Relaxed structures: Pb2Bi2S3Po2

One point defect at a time was put into Pb2Bi2S3Po2: S vacancy (next to 3 Bi and 3 Pb); He interstitial; H interstitial. The perfect cell has 36 atoms. In each cell the atoms and the lattice relaxed.

A neutral S vacancy (next to 3 Bi and 3 Pb) in Pb2Bi2S3Po2 (P-3m1), 36-atom cell, relaxed in r2SCAN+rVV10:
{"group": "P3m1", "cell": {"a": 8.552, "c": 16.826}, "sites": [["Bi", "1c", "2/3", "1/3", 0.3006], ["Bi", "1c", "2/3", "1/3", 0.7022], ["Bi", "3d", 0.162, 0.3239, 0.7054], ["Bi", "3d", 0.1667, 0.3333, 0.299], ["Pb", "1a", 0, 0, 0.0989], ["Pb", "1b", "1/3", "2/3", 0.9007], ["Pb", "3d", 0.0005, 0.5003, 0.0983], ["Pb", "3d", 0.3308, 0.1654, 0.8978], ["Po", "1a", 0, 0, 0.4093], ["Po", "1b", "1/3", "2/3", 0.5951], ["Po", "3d", 0.002, 0.501, 0.4109], ["Po", "3d", 0.3311, 0.1655, 0.5926], ["S", "1b", "1/3", "2/3", 0.1936], ["S", "1c", "2/3", "1/3", 0.9887], ["S", "3d", 0.1659, 0.3318, 0.999], ["S", "3d", 0.3357, 0.1678, 0.196], ["S", "3d", 0.5007, 0.0014, 0.8041]]}

A neutral S vacancy (next to 3 Bi and 3 Pb) in Pb2Bi2S3Po2 (P-3m1), 36-atom cell, relaxed in rVV10:
{"group": "P3m1", "cell": {"a": 8.703, "c": 16.899}, "sites": [["Bi", "1c", "2/3", "1/3", 0.3039], ["Bi", "1c", "2/3", "1/3", 0.6987], ["Bi", "3d", 0.1627, 0.3255, 0.7029], ["Bi", "3d", 0.1669, 0.3338, 0.3016], ["Pb", "1a", 0, 0, 0.0997], ["Pb", "1b", "1/3", "2/3", 0.9], ["Pb", "3d", 0.3305, 0.1652, 0.8973], ["Pb", "3d", 0.5002, 0.0004, 0.0992], ["Po", "1a", 0, 0, 0.4132], ["Po", "1b", "1/3", "2/3", 0.5905], ["Po", "3d", 0.0027, 0.5013, 0.4153], ["Po", "3d", 0.3309, 0.1654, 0.5882], ["S", "1b", "1/3", "2/3", 0.1957], ["S", "1c", "2/3", "1/3", 0.9901], ["S", "3d", 0, 0.5, 0.8018], ["S", "3d", 0.165, 0.3301, 0.9983], ["S", "3d", 0.3365, 0.1683, 0.1975]]}

A neutral He interstitial in Pb2Bi2S3Po2 (P-3m1), 36-atom cell, relaxed in r2SCAN+rVV10:
{"group": "P-3m1", "cell": {"a": 8.551, "c": 17.291}, "sites": [["Bi", "2c", 0, 0, 0.2954], ["Bi", "6i", 0.0006, 0.5003, 0.2931], ["He", "1b", 0, 0, 0.5], ["Pb", "2d", "1/3", "2/3", 0.0976], ["Pb", "6i", 0.1663, 0.3327, 0.9025], ["Po", "2d", "1/3", "2/3", 0.4025], ["Po", "6i", 0.1693, 0.3385, 0.5986], ["S", "1a", 0, 0, 0], ["S", "2d", "1/3", "2/3", 0.8068], ["S", "3e", 0, 0.5, 0], ["S", "6i", 0.1665, 0.333, 0.1934]]}

A neutral He interstitial in Pb2Bi2S3Po2 (P-3m1), 36-atom cell, relaxed in rVV10:
{"group": "P-3m1", "cell": {"a": 8.694, "c": 17.292}, "sites": [["Bi", "2c", 0, 0, 0.2995], ["Bi", "6i", 0.0019, 0.501, 0.2969], ["He", "1b", 0, 0, 0.5], ["Pb", "2d", "1/3", "2/3", 0.0983], ["Pb", "6i", 0.167, 0.3339, 0.9016], ["Po", "2d", "1/3", "2/3", 0.4089], ["Po", "6i", 0.17, 0.3399, 0.5929], ["S", "1a", 0, 0, 0], ["S", "2d", "1/3", "2/3", 0.8037], ["S", "3e", 0, 0.5, 0], ["S", "6i", 0.1663, 0.3326, 0.1954]]}

A neutral H interstitial in Pb2Bi2S3Po2 (P-3m1), 36-atom cell, spin-polarized, relaxed in r2SCAN+rVV10:
{"group": "P-3m1", "cell": {"a": 8.536, "c": 17.099}, "sites": [["Bi", "2c", 0, 0, 0.2966], ["Bi", "6i", 0.0007, 0.5004, 0.702], ["H", "1b", 0, 0, 0.5], ["Pb", "2d", "1/3", "2/3", 0.0989], ["Pb", "6i", 0.1667, 0.3335, 0.9013], ["Po", "2d", "1/3", "2/3", 0.4072], ["Po", "6i", 0.166, 0.3321, 0.5928], ["S", "1a", 0, 0, 0], ["S", "2d", "1/3", "2/3", 0.8037], ["S", "3e", 0, 0.5, 0], ["S", "6i", 0.1662, 0.3325, 0.1958]]}

A neutral H interstitial in Pb2Bi2S3Po2 (P-3m1), 36-atom cell, spin-polarized, relaxed in rVV10:
{"group": "P-3m1", "cell": {"a": 8.682, "c": 17.175}, "sites": [["Bi", "2c", 0, 0, 0.2977], ["Bi", "6i", 0.0013, 0.5006, 0.6992], ["H", "1b", 0, 0, 0.5], ["Pb", "2d", "1/3", "2/3", 0.0993], ["Pb", "6i", 0.1669, 0.3337, 0.9007], ["Po", "2d", "1/3", "2/3", 0.412], ["Po", "6i", 0.1653, 0.3305, 0.5888], ["S", "1a", 0, 0, 0], ["S", "2d", "1/3", "2/3", 0.8025], ["S", "3e", 0, 0.5, 0], ["S", "6i", 0.1663, 0.3327, 0.1972]]}
